Relaxed structures: amorphous Ge20Te45S35

A learned potential made each cell by melting and quenching, and DFT then relaxed it at 0 K.

A cell of the glass, with its volume free (20 Ge, 35 S and 45 Te atoms), relaxed in r2SCAN+rVV10:
100
Lattice="14.6981 0 0 0 14.6981 0 0 0 14.6981" pbc="T T T"
Te 9.772 0.596 0.255
Te 12.41 2.911 0.751
S 3.976 8.046 0.78
S 0.465 8.8 1.133
Te 8.522 12.666 1.062
Ge 2.609 12.204 1.196
Te 7.87 2.297 1.283
S 3.9 14.009 1.306
S 0.406 12.408 1.571
Te 11.733 10.091 1.668
Ge 2.378 3.065 1.893
S 7.421 10.414 1.91
S 4.575 3.267 2.053
S 1.466 5.085 2.123
Te 12.035 7.344 2.293
Ge 0.819 10.451 2.62
S 3.037 10.765 2.863
Te 12.151 13.741 2.922
Te 9.292 3.955 2.964
Te 6.638 7.359 3.135
Te 12.565 3.963 3.393
Ge 9.685 13.088 3.366
S 1.432 2.022 3.579
Ge 0.414 4.043 3.851
S 8.434 0.168 4.096
Ge 7.407 10.756 4.068
Te 10.125 7.448 4.26
S 14.489 9.796 4.476
Te 6.643 5.089 4.632
S 5.769 12.214 4.58
S 9.395 11.459 4.846
S 5.133 0.908 4.921
S 6.823 8.857 5.104
S 0.79 13.184 5.241
Ge 13.256 13.717 5.33
Ge 6.715 14.071 5.307
Te 9.488 2.479 5.458
S 13.576 1.217 5.686
Te 4.056 5.489 5.705
Te 0.807 5.304 6.047
Ge 0.853 11.118 5.982
Te 12.699 6.243 6.23
S 2.954 10.477 6.509
Te 11.254 8.791 6.573
S 2.338 2.103 6.845
S 12.151 12.784 6.922
Ge 4.315 1.136 7
Te 10.073 4.751 7.026
S 7.556 13.963 7.379
S 3.865 13.78 7.793
Ge 13.437 0.97 7.903
Te 8.306 9.811 7.948
Ge 4.832 4.489 7.965
S 14.694 10.701 8.029
S 5.766 2.43 8.105
Te 10.949 0.508 8.309
Ge 2.071 10.002 8.502
Ge 5.852 13.175 8.605
S 14.214 2.896 8.755
Te 6.908 5.899 8.761
S 0.348 14.348 8.787
Ge 1.389 1.638 8.852
Te 13.802 6.515 8.855
S 2.5 7.877 9.116
Te 5.974 10.621 9.146
Te 10.583 3.127 9.28
Te 10.143 11.424 9.389
Te 12.395 8.801 9.485
Te 2.95 4.782 9.745
S 2.78 10.871 10.477
Te 10.641 6.894 10.645
S 5.825 14.277 10.573
Te 2.905 2.246 10.829
Te 6.58 4.477 11.117
Ge 2.988 8.705 11.137
Te 8.129 14.556 11.15
Te 8.44 8.246 11.489
Te 13.061 4.341 11.77
Te 8.911 11.979 11.759
Te 12.704 13.39 11.787
S 4.981 7.983 11.893
Te 2.134 14.046 12.231
Te 9.065 4.26 12.278
Te 11.662 2.104 12.512
Te 13.792 10.996 12.596
S 1.451 8.103 12.654
Te 14.334 0.403 13.17
Te 5.602 1.696 13.439
S 3.174 4.984 13.585
Te 11.546 9.77 13.649
Ge 4.531 6.762 13.768
S 2.915 11.139 13.941
Ge 3.355 0.552 14.201
Te 14.043 4.89 14.282
Te 8.644 8.155 14.318
Ge 2.25 9.089 14.535
S 1.843 2.167 14.603
Ge 4.862 3.91 14.619
S 6.309 5.636 14.602
Te 10.021 5.825 14.643

A cell of the glass, with its volume free (20 Ge, 35 S and 45 Te atoms), relaxed in r2SCAN+rVV10:
100
Lattice="14.7601 0 0 0 14.7601 0 0 0 14.7601" pbc="T T T"
Te 13.1 3.147 0.158
S 6.289 6.784 0.223
S 9.778 7.111 0.235
Ge 7.93 8.321 0.167
S 7.321 13.266 0.63
S 10.722 12.242 0.731
S 14.364 8.146 0.979
Ge 6.513 11.252 1.222
Te 14.203 14.079 1.219
Te 6.6 2.46 1.268
Te 2.419 2.218 1.472
S 2.015 5.344 1.537
Te 9.15 3.425 1.557
Te 3.8 14.567 1.735
Te 12.196 1.05 1.791
S 1.97 10.919 1.804
S 7.899 9.677 1.961
Te 9.291 6.053 2.379
Ge 0.347 6.551 2.403
S 4.342 8.492 2.65
Ge 0.354 9.529 2.595
S 5.333 11.951 3.014
Te 13.263 4.919 3.166
Ge 3.623 10.495 3.289
Te 11.257 8.762 3.428
Te 5.457 5.081 3.666
Te 6.194 1.274 3.776
Te 13.239 10.826 3.803
S 1.073 7.921 4.013
Te 8.66 0.129 4.383
Ge 5.333 7.564 4.399
Te 2.65 2.321 4.463
Te 0.91 12.846 4.485
Te 12.361 6.841 5.046
S 7.36 8.321 5.049
Te 14.669 1.759 5.117
Te 11.698 13.536 5.055
Te 2.359 5.013 5.189
Te 10.39 4.48 5.427
Te 2.572 10.904 5.636
Te 6.63 4.58 6.1
S 4.245 7.999 6.34
S 9.416 10.946 6.407
Te 9.309 1.841 6.496
Te 12.057 0.927 6.816
Te 0.105 4.699 6.854
Te 0.487 14.477 6.925
Ge 6.299 8.611 6.983
Ge 11.398 11.846 7.043
S 13.001 10.318 7.4
S 6.118 10.723 7.612
Te 4.779 3.519 7.832
Ge 10.44 4.988 8.005
Te 4.22 14.055 7.969
Te 0.581 7.122 8.095
Te 6.214 1.189 8.178
Ge 8.209 11.142 8.244
S 10.651 7.209 8.304
S 6.8 7.254 8.665
Te 12.411 3.475 8.84
S 8.581 4.264 9.012
S 8.098 13.264 8.952
S 11.437 12.796 9.064
Te 0.818 1.591 9.419
Ge 8.804 7.786 9.456
Ge 13.092 11.297 9.451
Te 2.385 6.197 9.948
S 9.131 9.951 9.905
Te 0.563 12.619 9.913
Te 3.085 0.233 10.299
S 9.664 1.206 10.44
Te 1.77 10.149 10.384
S 5.843 11.542 11.052
Ge 7.554 12.978 11.123
Ge 11.55 2.351 11.159
Ge 8.965 4.767 11.188
Te 0.775 4.353 11.28
Te 12.518 9.568 11.338
S 8.794 6.967 11.525
S 5.247 8.281 11.711
S 6.583 14.755 11.984
S 9.455 12.477 12.147
Ge 8.367 1.332 12.226
S 10.877 4.286 12.17
Te 7.048 3.56 12.421
Te 0.202 9.816 12.59
Te 13.879 1.729 12.682
Ge 6.14 10.079 12.676
S 0.035 5.85 13.149
S 3.762 5.229 13.179
S 8.249 9.754 13.249
Te 2.144 1.488 13.269
Ge 4.625 7.263 13.581
S 9.616 0.786 14.044
Te 2.724 13.675 14.008
Ge 1.962 6.144 14.189
Ge 9.248 13.334 14.219
S 2.767 8.229 14.34
Te 12.804 12.296 14.268
S 4.956 10.582 14.512

A cell of the glass, with its volume free (20 Ge, 35 S and 45 Te atoms), relaxed in r2SCAN+rVV10:
100
Lattice="14.7071 0 0 0 14.7071 0 0 0 14.7071" pbc="T T T"
Te 11.833 1.302 0.127
Te 14.032 5.085 0.051
S 8.917 4.493 0.603
Te 12.406 9.136 0.748
Ge 1.518 10.306 0.7
S 4.372 14.033 1.055
S 8.801 8.319 1.203
S 5.415 2.954 1.337
S 5.191 8.11 1.272
S 6.971 11.369 1.449
Ge 3.193 3.039 1.521
Te 8.32 0.479 1.571
Te 13.274 3.034 1.775
S 1.644 8.352 1.806
Ge 5.789 0.828 1.896
S 2.724 5.206 1.884
Ge 8.905 6.244 1.999
Ge 6.949 9.27 2.073
S 0.752 11.886 2.097
Te 11.373 13.288 2.3
Ge 3.623 8.626 2.779
S 10.959 5.891 2.872
S 2.322 1.787 3.154
S 7.191 5.857 3.347
S 4.014 10.731 3.423
Te 13.597 14.435 3.525
Te 10.546 11.097 3.776
Te 14.257 5.685 3.924
Ge 1.945 11.386 3.919
S 5.703 0.608 4.138
Ge 3.075 5.299 4.092
S 6.833 9.392 4.331
Ge 3.96 1.895 4.644
S 3.704 7.367 4.64
S 2.071 13.515 4.625
S 4.688 3.998 4.934
Ge 7.528 7.375 4.949
Te 13.455 10.193 4.857
Ge 10.535 5.811 5.061
Te 12.972 1.819 5.198
Te 8.503 12.369 5.232
Te 9.599 0.157 5.32
S 9.219 4.038 5.326
S 1.295 4.66 5.267
S 1.142 9.931 5.366
S 9.615 7.794 5.571
Te 12.79 5.746 6.313
S 5.319 12.696 6.371
Ge 3.318 13.706 6.42
S 6.318 6.527 6.636
Te 12.842 12.337 6.568
S 3.318 1.222 6.693
Ge 9.006 3.843 7.547
Te 6.684 2.663 7.589
Te 13.761 0.796 7.67
Ge 9.77 0.556 7.888
S 4.456 9.369 7.975
Ge 4.55 11.591 8.151
S 10.64 2.582 8.333
Te 0.647 7.33 8.35
S 2.573 12.646 8.261
Ge 7.524 6.745 8.494
S 9.525 5.79 8.553
Te 3.004 5.997 8.744
Te 14.064 11.099 8.723
Te 11.872 9.381 8.807
Te 7.462 0.495 9.098
Te 14.552 3.33 9.206
S 7.93 8.836 9.174
Te 11.467 13.894 9.24
Ge 5.854 9.468 9.738
S 6.172 5.574 9.832
S 5.785 11.688 10.017
Te 12.734 5.215 10.151
Te 1.519 0.293 10.366
Te 3.803 1.899 10.406
Te 1.349 9.042 10.408
Te 9.31 12.359 10.427
Te 2.44 4.988 11.248
Te 11.653 8.996 11.465
Te 14.075 1.492 11.656
Ge 6.404 6.718 11.739
S 5.204 8.591 11.688
Te 8.822 2.997 11.79
Te 5.581 0.755 12.207
Te 11.493 3.747 12.184
S 8.555 6.902 12.346
Te 11.204 11.7 12.297
Te 1.208 7.244 12.485
Te 2.424 12.831 12.679
Ge 8.019 4.941 13.326
S 5.778 5.255 13.304
Te 14.311 10.07 13.674
Ge 3.611 0.207 13.845
Te 8.407 14.036 13.786
Te 13.704 14.264 13.808
Te 1.96 2.272 14.12
Te 3.676 10.83 14.128
Te 11.894 6.744 14.185
Te 8.917 11.388 14.477

A cell of the glass, with its volume free (20 Ge, 35 S and 45 Te atoms), relaxed in r2SCAN+rVV10:
100
Lattice="14.6512 0 0 0 14.6512 0 0 0 14.6512" pbc="T T T"
S 2.096 13.415 0.135
S 1.59 9.695 0.341
S 4.872 1.416 0.414
Ge 14.531 3.07 0.575
S 5.151 11.163 0.568
Ge 3.402 3.082 0.733
Te 9.415 11.489 1.206
Ge 1.244 11.69 1.273
Ge 8.729 14.007 1.34
Te 12.889 8.166 1.409
Ge 12.033 0.896 1.487
S 7.061 8.046 1.457
S 12.637 3.062 1.723
S 1.594 2.313 1.836
Te 13.351 11.75 1.804
Te 4.257 5.262 1.958
Ge 5.759 9.756 2.18
Ge 6.016 1.365 2.315
S 7.47 3.079 2.449
S 10.035 0.762 2.522
S 6.885 13.989 2.649
Te 9.618 5.737 2.814
Te 13.822 14.3 2.831
Te 0.297 7.061 2.885
S 3.98 8.546 2.86
S 2.446 11.975 3.142
Te 10.99 8.051 3.502
Ge 5.77 3.968 3.648
Ge 2.597 9.907 3.948
S 4.716 1.988 4.026
Te 7.125 10.897 4.082
S 0.699 8.825 4.465
Te 2.405 4.982 4.823
Te 10.688 4.089 4.855
Te 12.084 11.028 4.927
Te 6.941 8.267 5.114
Te 14.534 2.487 5.241
Te 8.582 2.343 5.531
Te 6.51 5.025 5.911
Te 3.129 14.117 5.916
S 3.462 10.282 5.961
Te 12.937 6.423 6.169
Te 4.126 6.591 6.226
Te 14.065 12.547 6.193
Te 9.427 7.926 6.347
Te 12.272 1.934 6.713
Te 9.966 10.629 6.736
Ge 2.053 11.866 6.71
Te 6.285 13.75 6.885
Te 0.556 4.886 7.051
Te 9.094 13.808 7.5
Te 1.222 0.604 7.642
Te 5.067 2.453 7.994
Te 1.575 7.627 7.969
Te 6.382 10.186 8.14
Te 9.171 2.296 8.266
Te 9.347 5.043 8.797
Te 11.989 5.929 8.758
S 2.642 11.633 8.869
Te 5.934 7.607 9.105
Te 13.094 10.314 9.238
Te 5.469 14.647 9.334
Te 13.267 1.956 9.353
Te 2.597 3.476 9.502
Ge 1.557 13.476 9.551
Te 3.375 7.755 10.069
Te 5.22 4.168 10.174
Te 9.154 12.805 10.165
Ge 14.103 12.46 10.315
Te 12.19 14.281 10.342
Te 6.581 11.806 10.378
Te 14.363 8.31 10.604
S 0.906 4.909 10.863
S 10.223 8.387 10.905
S 2.424 14.342 11.429
S 9.79 2.241 11.491
S 7.948 5.515 11.876
S 11.779 5.182 12.109
S 3.433 11.05 12.191
Ge 9.758 4.271 12.474
Ge 11.422 7.347 12.507
S 7.012 9.188 12.538
S 14.463 11.885 12.466
Ge 9.229 9.244 12.725
Ge 1.893 12.622 12.73
Ge 1.121 3.989 12.827
S 13.341 8.366 12.877
S 14.593 2.106 13.205
S 3.295 3.632 13.217
Te 10.324 11.551 13.21
Ge 9.84 1.509 13.605
S 6.75 5.477 13.567
S 4.135 7.795 13.752
S 8.088 0.184 14.017
S 11.718 0.326 13.996
Ge 6.366 7.672 14.026
Ge 3.635 9.949 14.115
S 9.977 7.723 14.211
S 9.614 3.511 14.572
S 0.284 5.171 14.558

A cell of the glass, with its volume free (20 Ge, 35 S and 45 Te atoms), relaxed in r2SCAN+rVV10:
100
Lattice="14.6407 0 0 0 14.6407 0 0 0 14.6407" pbc="T T T"
Te 5.714 9.072 0.493
S 14.559 0.514 0.743
Te 4.643 0.94 0.718
Te 10.825 10.291 0.722
Te 1.581 9.86 1.011
Te 10.644 1.439 1.481
S 1.931 3.529 1.526
S 12.945 3.735 1.509
Ge 13.77 5.822 1.47
S 11.923 7.081 1.541
Te 8.699 14.128 1.623
Te 3.518 8.065 1.799
Ge 0.042 2.388 1.977
Te 7.7 6.817 1.988
Te 5.605 5.006 2.088
Te 13.011 11.491 2.105
Te 6.832 11.057 2.184
Te 2.419 12.229 2.163
Te 9.424 4.85 3.04
Te 9.177 9.886 3.003
Te 6.036 0.619 3.127
S 0.089 6.537 3.366
Ge 12.678 7.52 3.632
Te 3.34 0.979 4.002
Te 10.814 13.461 4.064
Te 0.767 12.478 4.292
Te 12.54 9.976 4.438
Te 0.111 1.604 4.463
Te 5.546 5.103 4.818
Te 5.274 8.354 5.104
Te 4.675 11.143 5.092
Te 13.379 3.911 5.346
Te 8.118 4.03 5.367
Te 11.14 6.359 5.415
Te 8.752 0.02 5.573
Te 11.155 2.308 5.747
Te 1.376 8.617 5.692
Te 7.771 8.629 6.317
Te 12.29 13.062 6.392
Te 2.263 11.229 6.511
Te 8.013 12.164 6.526
Ge 3.427 0.852 6.628
S 5.523 0.085 7.038
S 3.364 3.111 7.015
Te 12.074 8.343 7.182
S 1.905 14.324 7.583
Te 1.576 6.927 7.794
Te 10.394 11.547 7.775
Ge 11.474 2.416 8.329
Te 7.801 6.69 8.262
S 7.059 2.979 8.408
S 10.488 4.339 8.856
Ge 13.944 7.642 8.922
Ge 6.035 1.073 8.959
S 13.616 2.298 9.039
S 4.691 9.019 9.013
Ge 3.515 3.387 9.188
S 10.742 0.561 9.373
S 13.907 13.301 9.537
S 14.379 9.772 9.684
S 4.745 5.132 9.921
Ge 6.67 8.377 9.883
Te 3.109 12.392 10.008
Ge 12.834 0.531 10.149
S 1.591 4.078 10.108
S 7.123 14.179 10.147
S 4.243 1.532 10.239
S 10.676 8.217 10.168
Te 8.632 3.563 10.255
S 7.802 10.297 10.262
S 13.432 6.102 10.513
Ge 4.033 8.711 11.143
Ge 0.858 13.061 11.113
Ge 2.964 5.438 11.235
Te 11.069 11.703 11.401
S 2.17 7.504 11.484
Ge 9.522 9.577 11.504
Ge 13.324 10.351 11.57
Ge 11.886 7.198 11.726
S 5.853 7.579 11.848
S 1.602 0.293 12.109
Ge 7.076 0.419 12.224
Te 3.877 11.013 12.289
S 12.601 0.501 12.392
Te 6.3 2.893 12.395
S 10.938 3.626 12.524
S 9.305 0.473 12.601
S 0.072 11.698 12.72
S 14.48 3.374 12.962
S 12.98 8.706 13.029
Ge 14.546 1.172 13.241
Te 10.07 5.978 13.16
S 3.422 4.595 13.276
S 9.067 8.643 13.422
Te 5.572 13.576 13.783
Ge 9.712 2.339 13.854
Te 9.918 12.696 14.123
Ge 1.406 4.38 14.173
S 7.728 3.258 14.351
S 0.397 6.369 14.368

A cell of the glass, with its volume free (20 Ge, 35 S and 45 Te atoms), relaxed in r2SCAN+rVV10:
100
Lattice="14.6958 0 0 0 14.6958 0 0 0 14.6958" pbc="T T T"
Te 4.32 0.502 0.02
Ge 8.958 12.055 0.262
S 4.131 6.767 0.731
Ge 2.597 5.179 0.932
S 10.63 7.528 1.101
S 0.037 2.587 1.336
Te 2.507 10.661 1.409
Ge 6.346 14.28 1.44
Te 13.255 10.774 1.598
Ge 14.07 4.718 1.677
S 10.204 1.242 1.75
S 7.212 3.289 1.839
S 3.611 3.522 2.013
S 1 6.186 2.097
Te 5.123 9.966 2.101
Ge 8.024 1.251 2.28
Te 8.576 7.724 2.363
Ge 1.731 2.57 2.772
Te 9.14 12.163 2.83
Te 11.806 12.927 3.022
S 2.063 0.38 3.091
S 12.615 4.636 3.387
Te 13.209 8.81 3.423
S 5.63 13.309 3.369
S 8.167 1.113 4.491
S 13.302 1.205 4.484
S 1.294 3.836 4.53
Te 1.048 9.145 4.521
Te 9.478 8.964 4.604
Ge 13.821 3.348 4.834
Te 3.756 6.918 4.751
Te 4.859 9.469 4.794
Ge 6.247 0.093 4.978
Ge 2.92 0.44 5.166
S 4.734 1.736 5.187
S 9.689 5.006 5.432
Te 11.895 12.109 5.618
Te 0.152 12.328 5.61
Te 3.172 12.678 5.963
Ge 14.436 0.159 6.146
Te 5.686 5.561 6.184
Ge 10.13 7.038 6.251
Te 0.267 7.094 6.279
S 1.552 1.366 6.636
S 10.552 1.893 6.725
S 13.541 3.932 6.964
Te 12.521 7.852 7.225
Ge 9.557 3.795 7.341
Te 6.749 13.589 7.259
S 7.474 3.034 7.791
Ge 12.385 2.229 7.923
S 13.367 0.239 8.098
Te 2.807 4.217 8.143
Te 8.976 7.312 8.501
Te 9.27 11.169 8.458
Te 4.762 6.15 8.689
Te 4.974 0.425 8.764
Te 2.623 13.524 8.841
Te 4.758 10.475 9.181
Te 11.93 11.526 9.157
Te 10.61 5.041 9.381
Te 2.357 9.202 9.457
S 11.956 2.742 9.98
Te 9.733 0.203 10.146
Te 7.908 2.241 10.062
S 0.053 12.558 10.166
Te 1.273 3.534 10.261
Te 12.609 9.118 10.375
Te 8.2 12.604 10.542
Te 14.324 5.747 10.742
S 7.397 5.591 11.002
Te 6.256 9.316 11.173
Te 1.02 10.83 11.412
Te 2.456 0.19 11.497
S 3.896 6.452 11.821
Te 13.411 0.028 11.938
Te 5.18 0.13 11.901
S 10.287 7.45 12.156
Ge 5.833 5.716 12.596
Ge 8.663 6.127 12.778
Te 12.707 9.985 13.07
Ge 0.35 5.904 13.221
Te 4.641 10.032 13.31
S 5.582 3.663 13.427
Te 12.194 1.992 13.477
S 8.03 1.16 13.575
Ge 3.348 7.763 13.574
S 1.134 8.006 13.642
S 1.885 4.349 13.679
Te 2.313 12.73 13.735
S 9.462 4.359 13.869
Ge 10.542 8.838 13.934
S 8.676 10.086 13.945
S 10.551 13.212 13.887
S 7.013 7.006 14.022
Ge 10.134 0.697 14.289
Ge 7.59 3.237 14.34
Te 14.415 13.575 14.279
S 13.169 5.507 14.464
S 6.861 12.714 14.6
